Relaxed structures: I4/mmm Ba2ZrS4(001) on P63mc AlN(10-10)

3 cells of Ba2ZrS4(001) on 5 of AlN(10-10), with [010] along [0001]; the film is strained by +4.2% and +0.3% in the plane and −1.0% along its normal. The learned potential PET-MAD placed the film on the substrate, for up to three pairs of terminations. DFT then relaxed up to 6 Å on each side of the interface, with the rest of the substrate held and the rest of the film rigid, and the same atoms of each slab alone.

The interface (70 Al, 18 Ba, 70 N, 36 S and 9 Zr atoms), relaxed in r2SCAN+rVV10:
203
Lattice="0 4.9718 0 -15.5079 0 0 0 0 53.76" pbc="T T F"
N -12.408 3.088 6.985
N -9.306 3.088 6.985
N -6.205 3.088 6.985
N -3.103 3.088 6.985
N -0.002 3.088 6.985
Al -12.409 4.838 7.181
Al -9.308 4.838 7.181
Al -6.206 4.838 7.181
Al -3.104 4.838 7.181
Al -0.003 4.838 7.181
N -13.96 0.605 7.814
N -10.858 0.605 7.814
N -7.757 0.605 7.814
N -4.655 0.605 7.814
N -1.553 0.605 7.814
Al -13.958 2.504 7.751
Al -10.856 2.504 7.751
Al -7.755 2.504 7.751
Al -4.653 2.504 7.751
Al -1.552 2.504 7.751
N -13.958 3.065 9.624
N -10.857 3.065 9.624
N -7.755 3.065 9.624
N -4.654 3.065 9.624
N -1.552 3.065 9.624
Al -13.958 4.949 9.66
Al -10.857 4.949 9.66
Al -7.755 4.949 9.66
Al -4.654 4.949 9.66
Al -1.552 4.949 9.66
N -12.408 0.586 10.511
N -9.306 0.586 10.511
N -6.205 0.586 10.511
N -3.103 0.586 10.511
N -0.002 0.586 10.511
Al -12.407 2.49 10.507
Al -9.306 2.49 10.507
Al -6.204 2.49 10.507
Al -3.103 2.49 10.507
Al -0.001 2.49 10.507
N -12.406 3.066 12.305
N -9.305 3.066 12.305
N -6.203 3.066 12.305
N -3.102 3.066 12.305
N 0 3.066 12.305
Al -12.406 4.963 12.305
Al -9.305 4.963 12.305
Al -6.203 4.963 12.305
Al -3.102 4.963 12.305
Al 0 4.963 12.305
N -13.957 0.58 13.201
N -10.855 0.58 13.201
N -7.754 0.58 13.201
N -4.652 0.58 13.201
N -1.551 0.58 13.201
Al -13.957 2.478 13.201
Al -10.855 2.478 13.201
Al -7.754 2.478 13.201
Al -4.652 2.478 13.201
Al -1.551 2.478 13.201
N -13.957 3.066 14.991
N -10.855 3.066 14.991
N -7.754 3.066 14.991
N -4.652 3.066 14.991
N -1.551 3.066 14.991
Al -13.957 4.963 14.991
Al -10.855 4.963 14.991
Al -7.754 4.963 14.991
Al -4.652 4.963 14.991
Al -1.551 4.963 14.991
N -12.406 0.58 15.887
N -9.305 0.58 15.887
N -6.203 0.58 15.887
N -3.102 0.58 15.887
N 0 0.58 15.887
Al -12.406 2.478 15.887
Al -9.305 2.478 15.887
Al -6.203 2.478 15.887
Al -3.102 2.478 15.887
Al 0 2.478 15.887
N -12.406 3.066 17.677
N -9.305 3.066 17.677
N -6.203 3.066 17.677
N -3.102 3.066 17.677
N 0 3.066 17.677
Al -12.406 4.963 17.677
Al -9.305 4.963 17.677
Al -6.203 4.963 17.677
Al -3.102 4.963 17.677
Al 0 4.963 17.677
N -13.957 0.58 18.573
N -10.855 0.58 18.573
N -7.754 0.58 18.573
N -4.652 0.58 18.573
N -1.551 0.58 18.573
Al -13.957 2.478 18.573
Al -10.855 2.478 18.573
Al -7.754 2.478 18.573
Al -4.652 2.478 18.573
Al -1.551 2.478 18.573
Al -13.954 0.001 20.37
Al -4.656 0 20.37
N -13.937 3.071 20.374
N -10.868 3.069 20.363
N -7.741 3.07 20.363
N -4.672 3.071 20.374
N -1.55 3.065 20.366
Al -10.848 4.968 20.369
Al -7.761 4.969 20.369
Al -1.551 4.97 20.378
N -12.401 0.581 21.247
N -6.208 0.581 21.247
Al -15.487 2.471 21.22
Al -9.305 2.47 21.204
Al -3.122 2.471 21.22
N -15.506 0.58 21.267
N -9.305 0.584 21.262
N -3.104 0.581 21.268
Al -12.397 2.473 21.286
Al -6.213 2.473 21.286
N -15.495 3.081 23.025
N -9.305 3.099 22.96
N -3.114 3.081 23.026
Al -15.463 0.008 23.112
Al -12.403 0.019 23.055
Al -9.305 0.014 23.117
Al -6.207 0.018 23.055
Al -3.146 0.007 23.112
N -12.385 3.08 23.154
N -6.225 3.08 23.153
Al -1.55 2.366 23.62
Al -10.765 2.411 23.84
Al -7.845 2.411 23.838
N -13.916 0.584 23.928
N -10.874 0.601 23.931
N -7.736 0.601 23.931
N -4.694 0.584 23.927
N -1.551 0.597 23.936
Al -13.983 2.403 23.922
Al -4.627 2.403 23.922
S -9.309 2.868 25.989
S -14.584 2.899 26.148
S -4.034 2.899 26.149
Ba -12.084 0.239 26.325
Ba -6.528 0.24 26.326
Ba -1.553 0.291 26.555
S -11.894 2.765 28.579
Zr -9.307 2.777 28.629
S -6.722 2.765 28.579
S -14.491 0.307 28.729
S -9.307 0.299 28.653
S -4.122 0.307 28.729
Zr -14.471 2.783 28.701
Zr -4.143 2.783 28.701
S -1.554 2.777 28.707
Ba -11.891 0.311 30.838
Ba -6.722 0.311 30.838
Ba -1.553 0.311 30.838
S -14.479 2.797 31.205
S -9.309 2.797 31.205
S -4.14 2.797 31.205
S -11.894 0.311 33.897
S -6.724 0.311 33.897
S -1.555 0.311 33.897
Ba -14.476 2.796 34.264
Ba -9.306 2.796 34.264
Ba -4.137 2.796 34.264
S -14.478 0.311 36.456
Zr -11.892 0.311 36.453
S -9.308 0.311 36.456
Zr -6.723 0.311 36.453
S -4.139 0.311 36.456
Zr -1.553 0.311 36.453
S -11.885 2.797 36.453
S -6.716 2.797 36.453
S -1.547 2.797 36.453
Ba -14.476 2.797 38.645
Ba -9.306 2.797 38.645
Ba -4.137 2.797 38.645
S -11.894 0.311 39.011
S -6.725 0.311 39.011
S -1.555 0.311 39.011
S -14.478 2.796 41.703
S -9.309 2.796 41.703
S -4.14 2.796 41.703
Ba -11.891 0.31 42.07
Ba -6.722 0.31 42.07
Ba -1.553 0.31 42.07
S -14.469 0.309 44.252
S -9.3 0.309 44.252
S -4.131 0.309 44.252
Zr -14.464 2.797 44.298
S -11.891 2.797 44.27
Zr -9.295 2.797 44.298
S -6.722 2.797 44.27
Zr -4.126 2.797 44.298
S -1.553 2.797 44.27
Ba -11.877 0.312 46.347
Ba -6.708 0.312 46.347
Ba -1.539 0.312 46.347
S -14.49 2.789 46.809
S -9.321 2.789 46.809
S -4.151 2.789 46.809

The strained slab of I4/mmm Ba2ZrS4(001) alone (18 Ba, 36 S and 9 Zr atoms), relaxed in r2SCAN+rVV10:
63
Lattice="0 4.9718 0 -15.5079 0 0 0 0 34.56" pbc="T T F"
S -14.563 2.806 6.927
S -9.39 2.807 6.926
S -4.218 2.812 6.927
Ba -11.793 0.291 7.383
Ba -6.619 0.291 7.383
Ba -1.456 0.288 7.386
Zr -14.449 2.793 9.438
Zr -9.279 2.792 9.438
Zr -4.11 2.789 9.44
S -14.442 0.307 9.482
S -9.273 0.306 9.481
S -4.102 0.307 9.479
S -11.885 2.789 9.465
S -6.715 2.79 9.463
S -1.546 2.791 9.468
Ba -11.895 0.311 11.662
Ba -6.726 0.311 11.662
Ba -1.557 0.311 11.662
S -14.483 2.797 12.029
S -9.313 2.797 12.029
S -4.144 2.797 12.029
S -11.898 0.311 14.721
S -6.728 0.311 14.721
S -1.559 0.311 14.721
Ba -14.48 2.797 15.088
Ba -9.311 2.797 15.088
Ba -4.141 2.797 15.088
S -14.482 0.312 17.28
Zr -11.896 0.311 17.277
S -9.312 0.312 17.28
Zr -6.727 0.311 17.277
S -4.143 0.312 17.28
Zr -1.557 0.311 17.277
S -11.889 2.797 17.277
S -6.72 2.797 17.277
S -1.551 2.797 17.277
Ba -14.48 2.797 19.469
Ba -9.311 2.797 19.469
Ba -4.141 2.797 19.469
S -11.898 0.311 19.835
S -6.729 0.311 19.835
S -1.559 0.311 19.835
S -14.482 2.797 22.527
S -9.313 2.797 22.527
S -4.144 2.797 22.527
Ba -11.895 0.311 22.894
Ba -6.726 0.311 22.894
Ba -1.557 0.311 22.894
S -14.473 0.31 25.076
S -9.304 0.31 25.076
S -4.135 0.31 25.076
Zr -14.468 2.798 25.122
S -11.895 2.797 25.094
Zr -9.299 2.798 25.122
S -6.726 2.797 25.094
Zr -4.13 2.798 25.122
S -1.557 2.797 25.094
Ba -11.882 0.312 27.171
Ba -6.712 0.312 27.171
Ba -1.543 0.312 27.171
S -14.494 2.79 27.634
S -9.325 2.79 27.634
S -4.155 2.79 27.634
